Relaxed structures: Fm-3m NaF(100) on Pna21 MgSiN2(010)

5 cells of NaF(100) on 2 of MgSiN2(010), with [031] along [101]; the film is strained by +3.5% and −2.1% in the plane and +0.0% along its normal. The learned potential PET-MAD placed the film on the substrate, for up to three pairs of terminations. DFT then relaxed up to 6 Å on each side of the interface, with the rest of the substrate held and the rest of the film rigid, and the same atoms of each slab alone.

The interface (40 F, 24 Mg, 48 N, 40 Na and 24 Si atoms), relaxed in r2SCAN+rVV10:
176
Lattice="4.9739 5.2609 0 -4.9739 5.2609 0 0 0 50.4" pbc="T T F"
N -2.08 7.364 6.894
N 2.893 7.364 6.894
Mg -0.058 2.171 7.051
Mg -0.058 7.432 7.051
N -4.252 5.533 7.29
N 0.722 5.533 7.29
Si -2.627 5.908 7.387
Si 2.347 5.908 7.387
N -1.772 4.99 8.517
N 3.202 4.99 8.517
Mg -2.499 3.116 8.628
Mg 2.475 3.116 8.628
Si -0.042 4.886 8.689
Si -0.042 10.147 8.689
N 0.377 3.203 8.871
N 0.377 8.464 8.871
N 0.382 0.575 10.11
N 0.383 5.836 10.11
Si -0.068 2.266 10.287
Si -0.068 7.527 10.287
Mg -2.483 5.713 10.352
Mg 2.491 5.713 10.352
N -1.794 2.385 10.481
N -1.794 7.646 10.481
N 0.697 2.888 11.715
N 0.696 8.149 11.715
Si -2.551 3 11.91
Si 2.422 3 11.91
Mg -0.002 4.82 11.893
Mg -0.003 10.081 11.893
N -2.104 4.688 12.102
N 2.87 4.688 12.102
N -2.104 7.318 13.322
N 2.87 7.318 13.322
Mg -0.002 2.189 13.532
Si -2.551 5.631 13.515
Si 2.422 5.631 13.515
Mg -0.002 7.45 13.532
N -4.28 5.518 13.707
N 0.694 5.518 13.707
N -1.793 5.004 14.94
N 3.18 5.004 14.94
Mg -2.489 3.072 15.116
Mg 2.484 3.072 15.116
Si -0.065 4.891 15.132
Si -0.065 10.152 15.132
N 0.383 3.204 15.325
N 0.383 8.464 15.325
N 0.383 0.573 16.545
N 0.383 5.834 16.545
Si -0.065 2.261 16.738
Si -0.065 7.521 16.738
Mg -2.489 5.702 16.755
Mg 2.485 5.702 16.755
N -1.793 2.373 16.93
N -1.793 7.634 16.93
N 0.694 2.888 18.163
N 0.694 8.148 18.163
Mg -0.002 4.82 18.338
Mg -0.003 10.081 18.338
Si -2.551 3 18.355
Si 2.422 3 18.355
N -2.104 4.688 18.548
N 2.87 4.688 18.548
N -2.104 7.318 19.768
N 2.87 7.318 19.768
Mg 0 2.183 19.98
Si -2.551 5.629 19.965
Si 2.424 5.63 19.971
Mg -0.001 7.452 19.985
N -4.279 5.513 20.172
N 0.696 5.52 20.161
N -1.79 5.007 21.386
N 3.176 5.02 21.408
Mg -2.486 3.077 21.511
Mg 2.488 3.092 21.519
Si -0.06 4.894 21.594
Si -0.07 10.168 21.614
N 0.389 3.203 21.763
N 0.384 8.473 21.793
N 0.365 0.588 23.032
N 0.379 5.823 23.011
Si -0.04 2.277 23.198
Mg -2.536 5.76 23.18
Si -0.053 7.499 23.196
N -1.771 2.354 23.336
Mg 2.505 5.725 23.296
N -1.794 7.614 23.353
Si -2.661 3.278 24.406
Si 2.326 3.292 24.475
N 0.681 2.997 24.597
N 0.726 8.081 24.618
N -2.218 4.763 24.897
Mg -0.164 4.96 24.912
N 2.993 4.679 25.023
Mg 0.097 10.037 24.986
F -0.131 5.876 26.654
F 0.434 9.909 26.989
Na -2.341 5.353 27.204
Na 1.565 7.339 27.165
Na -1.505 8.853 27.349
Na -0.439 1.343 27.554
F 1.754 2.176 27.607
F -1.441 3.272 27.59
Na 0.729 4.135 27.62
F 2.554 5.506 27.823
F -1.316 8.55 29.729
F -0.346 1.201 29.847
Na 1.663 2.222 29.824
Na -1.423 3.281 29.801
F -2.346 5.393 29.754
Na -0.38 6.425 29.827
F 1.521 7.546 29.769
Na 0.631 9.647 29.756
F 0.601 4.332 29.857
Na 2.6 5.438 29.919
Na -0.363 1.205 32.108
F 1.638 2.247 32.101
F -1.386 3.292 32.099
Na 0.61 4.336 32.112
Na -2.365 5.395 32.084
F 2.606 5.408 32.129
F -0.38 6.451 32.095
Na 1.596 7.521 32.09
Na -1.355 8.563 32.079
F 0.619 9.621 32.083
F -0.374 1.195 34.383
Na 1.616 2.247 34.383
Na -1.369 3.3 34.383
F 0.621 4.352 34.383
F -2.364 5.404 34.383
Na 2.61 5.404 34.383
Na -0.374 6.456 34.383
F 1.616 7.508 34.383
F -1.369 8.56 34.383
Na 0.621 9.613 34.383
Na -0.374 1.195 36.657
F 1.616 2.247 36.657
F -1.369 3.3 36.657
Na 0.621 4.352 36.657
Na -2.364 5.404 36.657
F 2.61 5.404 36.657
F -0.374 6.456 36.657
Na 1.616 7.508 36.657
Na -1.369 8.56 36.657
F 0.621 9.613 36.657
F -0.374 1.195 38.93
Na 1.616 2.247 38.93
Na -1.369 3.3 38.93
F 0.621 4.352 38.93
F -2.364 5.404 38.93
Na 2.61 5.404 38.93
Na -0.374 6.456 38.93
F 1.616 7.508 38.93
F -1.369 8.56 38.93
Na 0.621 9.613 38.93
Na -0.369 1.199 41.218
F 1.622 2.251 41.213
F -1.362 3.303 41.213
Na 0.626 4.355 41.218
Na -2.359 5.407 41.218
F 2.617 5.407 41.213
F -0.368 6.459 41.213
Na 1.621 7.512 41.218
Na -1.364 8.564 41.218
F 0.627 9.616 41.213
F -0.374 1.194 43.522
Na 1.615 2.246 43.488
Na -1.37 3.298 43.488
F 0.621 4.351 43.522
F -2.364 5.403 43.522
Na 2.609 5.403 43.488
Na -0.375 6.455 43.488
F 1.616 7.507 43.522
F -1.369 8.559 43.522
Na 0.62 9.611 43.488

The strained slab of Fm-3m NaF(100) alone (40 F and 40 Na atoms), relaxed in r2SCAN+rVV10:
80
Lattice="4.9739 5.2609 0 -4.9739 5.2609 0 0 0 30.24" pbc="T T F"
Na -0.369 1.192 7.144
F 1.622 2.244 7.114
F -1.362 3.296 7.112
Na 0.63 4.344 7.147
Na -2.358 5.401 7.148
F 2.617 5.402 7.114
F -0.367 6.452 7.112
Na 1.622 7.506 7.143
Na -1.362 8.558 7.146
F 0.626 9.61 7.111
F -0.368 1.195 9.425
Na 1.621 2.245 9.418
Na -1.362 3.3 9.418
F 0.629 4.35 9.425
F -2.357 5.404 9.425
Na 2.616 5.403 9.42
Na -0.369 6.457 9.415
F 1.622 7.51 9.424
F -1.362 8.559 9.423
Na 0.627 9.611 9.417
Na -0.367 1.195 11.708
F 1.623 2.248 11.707
F -1.361 3.3 11.708
Na 0.628 4.351 11.708
Na -2.356 5.404 11.708
F 2.619 5.404 11.708
F -0.366 6.457 11.708
Na 1.623 7.508 11.708
Na -1.362 8.56 11.708
F 0.629 9.613 11.708
F -0.365 1.196 13.991
Na 1.625 2.248 13.991
Na -1.36 3.301 13.991
F 0.63 4.353 13.991
F -2.354 5.405 13.991
Na 2.619 5.405 13.991
Na -0.365 6.457 13.991
F 1.625 7.509 13.991
F -1.36 8.562 13.991
Na 0.63 9.614 13.991
Na -0.365 1.196 16.264
F 1.625 2.248 16.264
F -1.36 3.301 16.264
Na 0.63 4.353 16.264
Na -2.354 5.405 16.264
F 2.619 5.405 16.264
F -0.365 6.457 16.264
Na 1.625 7.509 16.264
Na -1.36 8.562 16.264
F 0.63 9.614 16.264
F -0.365 1.196 18.538
Na 1.625 2.248 18.538
Na -1.36 3.301 18.538
F 0.63 4.353 18.538
F -2.354 5.405 18.538
Na 2.619 5.405 18.538
Na -0.365 6.457 18.538
F 1.625 7.509 18.538
F -1.36 8.562 18.538
Na 0.63 9.614 18.538
Na -0.36 1.2 20.826
F 1.631 2.252 20.821
F -1.353 3.304 20.821
Na 0.635 4.356 20.826
Na -2.349 5.408 20.826
F 2.626 5.408 20.821
F -0.358 6.46 20.821
Na 1.63 7.513 20.826
Na -1.355 8.565 20.826
F 0.636 9.617 20.821
F -0.365 1.195 23.129
Na 1.624 2.247 23.096
Na -1.361 3.299 23.096
F 0.63 4.352 23.129
F -2.354 5.404 23.129
Na 2.618 5.404 23.096
Na -0.366 6.456 23.096
F 1.625 7.508 23.129
F -1.36 8.56 23.129
Na 0.629 9.612 23.096

The interface (40 F, 24 Mg, 48 N, 40 Na and 24 Si atoms), relaxed in r2SCAN+rVV10:
176
Lattice="4.9739 5.2609 0 -4.9739 5.2609 0 0 0 50.4" pbc="T T F"
N 0.668 2.891 6.946
N 0.668 8.152 6.946
Mg -0.051 4.757 7.101
Mg -0.051 10.018 7.101
Si -2.768 3.144 7.425
Si 2.206 3.144 7.425
N -2.064 4.677 7.367
N 2.91 4.677 7.367
N -2.09 7.309 8.549
N 2.883 7.309 8.549
Mg -0.035 2.175 8.718
Si -2.558 5.628 8.734
Si 2.416 5.628 8.734
Mg -0.035 7.436 8.718
N -4.284 5.516 8.92
N 0.69 5.516 8.92
N -1.798 5.019 10.173
N 3.176 5.019 10.173
Mg -2.49 3.079 10.372
Mg 2.484 3.079 10.372
Si -0.067 4.893 10.353
Si -0.067 10.154 10.353
N 0.373 3.203 10.547
N 0.373 8.464 10.547
N 0.381 0.576 11.766
N 0.381 5.836 11.766
Si -0.065 2.261 11.964
Mg -2.489 5.702 11.98
Mg 2.485 5.702 11.98
Si -0.065 7.521 11.964
N -1.793 2.373 12.156
N -1.793 7.634 12.156
N 0.694 2.888 13.389
N 0.694 8.148 13.389
Si -2.551 3 13.581
Si 2.422 3 13.581
Mg -0.002 4.82 13.564
Mg -0.003 10.081 13.564
N -2.104 4.688 13.774
N 2.87 4.688 13.774
N -2.104 7.318 14.994
N 2.87 7.318 14.994
Mg -0.002 2.189 15.203
Si -2.551 5.631 15.186
Si 2.422 5.631 15.186
Mg -0.002 7.45 15.203
N -4.28 5.518 15.379
N 0.694 5.518 15.379
N -1.793 5.004 16.611
N 3.18 5.004 16.611
Mg -2.489 3.072 16.787
Mg 2.484 3.072 16.787
Si -0.065 4.891 16.803
Si -0.065 10.152 16.803
N 0.383 3.204 16.996
N 0.383 8.464 16.996
N 0.383 0.573 18.216
N 0.383 5.834 18.216
Si -0.065 2.261 18.409
Mg -2.489 5.702 18.426
Mg 2.485 5.702 18.426
Si -0.065 7.521 18.409
N -1.793 2.373 18.601
N -1.793 7.634 18.601
N 0.694 2.888 19.834
N 0.694 8.148 19.834
Si -2.55 3 20.036
Si 2.423 3 20.034
Mg -0.002 4.816 20.009
Mg -0.013 10.074 20.002
N -2.101 4.687 20.233
N 2.862 4.689 20.23
N -2.114 7.32 21.453
N 2.856 7.32 21.456
Mg -0.018 2.179 21.611
Si -2.567 5.626 21.65
Mg 0.002 7.438 21.612
Si 2.421 5.627 21.657
N -4.3 5.512 21.801
N 0.683 5.495 21.832
N -1.83 5.011 23.095
N 3.183 5 23.084
Mg -2.507 3.066 23.32
Mg 2.425 3.088 23.263
Si -0.111 4.894 23.258
Si -0.055 10.157 23.253
N 0.436 8.475 23.408
N 0.35 3.206 23.457
Si -0.321 2.061 24.544
Si -0.259 7.407 24.529
N 0.49 0.59 24.604
N 0.346 5.837 24.64
Mg 2.373 5.567 25.002
Mg -2.451 5.84 25.012
N -1.767 7.77 25.041
N -1.851 2.242 25.09
F 2.211 4.757 26.801
F -2.157 5.796 26.975
Na 0.043 5.287 27.176
Na -0.999 8.642 27.227
Na 1.071 1.935 27.415
Na -2.976 3.914 27.48
Na 3.17 6.61 27.517
F 0.857 7.35 27.515
F -0.692 3.248 27.685
F -4.921 5.262 27.65
F 1.121 2.113 29.721
Na 2.012 4.272 29.744
Na -1.935 6.249 29.713
Na 0.972 7.37 29.744
F -1.054 8.406 29.658
Na -0.897 3.185 29.83
F -2.936 4.174 29.779
Na -4.937 5.247 29.795
F 0.052 5.288 29.758
F 3.012 6.35 29.776
Na 1.05 2.107 32.03
Na -2.946 4.206 32.047
F 2.024 4.223 32.032
F -4.944 5.264 32.044
Na 0.04 5.278 32.047
F -1.951 6.309 32.028
Na 3.011 6.332 32.044
F 1.013 7.382 32.04
Na -0.978 8.417 32.013
F -0.94 3.163 32.066
F 1.029 2.112 34.324
Na -0.96 3.165 34.324
F -2.95 4.217 34.324
Na 2.024 4.217 34.324
Na -4.939 5.269 34.324
F 0.035 5.269 34.324
Na -1.955 6.321 34.324
F 3.019 6.321 34.324
Na 1.029 7.373 34.324
F -0.96 8.426 34.324
Na 1.029 2.112 36.597
F -0.96 3.165 36.597
Na -2.95 4.217 36.597
F 2.024 4.217 36.597
F -4.939 5.269 36.597
Na 0.035 5.269 36.597
F -1.955 6.321 36.597
Na 3.019 6.321 36.597
F 1.029 7.373 36.597
Na -0.96 8.426 36.597
F 1.029 2.112 38.87
Na -0.96 3.165 38.87
F -2.95 4.217 38.87
Na 2.024 4.217 38.87
Na -4.939 5.269 38.87
F 0.035 5.269 38.87
Na -1.955 6.321 38.87
F 3.019 6.321 38.87
Na 1.029 7.373 38.87
F -0.96 8.426 38.87
Na 1.024 2.116 41.159
F -0.966 3.168 41.153
Na -2.955 4.22 41.159
F 2.018 4.22 41.153
F -4.946 5.272 41.153
Na 0.03 5.272 41.159
F -1.961 6.325 41.153
Na 3.014 6.325 41.159
F 1.023 7.377 41.153
Na -0.965 8.429 41.159
Na -0.959 3.163 43.428
Na 2.025 4.215 43.428
Na -4.938 5.268 43.428
Na -1.954 6.32 43.428
Na 1.03 7.372 43.428
F 1.029 2.112 43.462
F -2.95 4.216 43.462
F 0.035 5.268 43.462
F 3.019 6.32 43.462
F -0.96 8.425 43.462
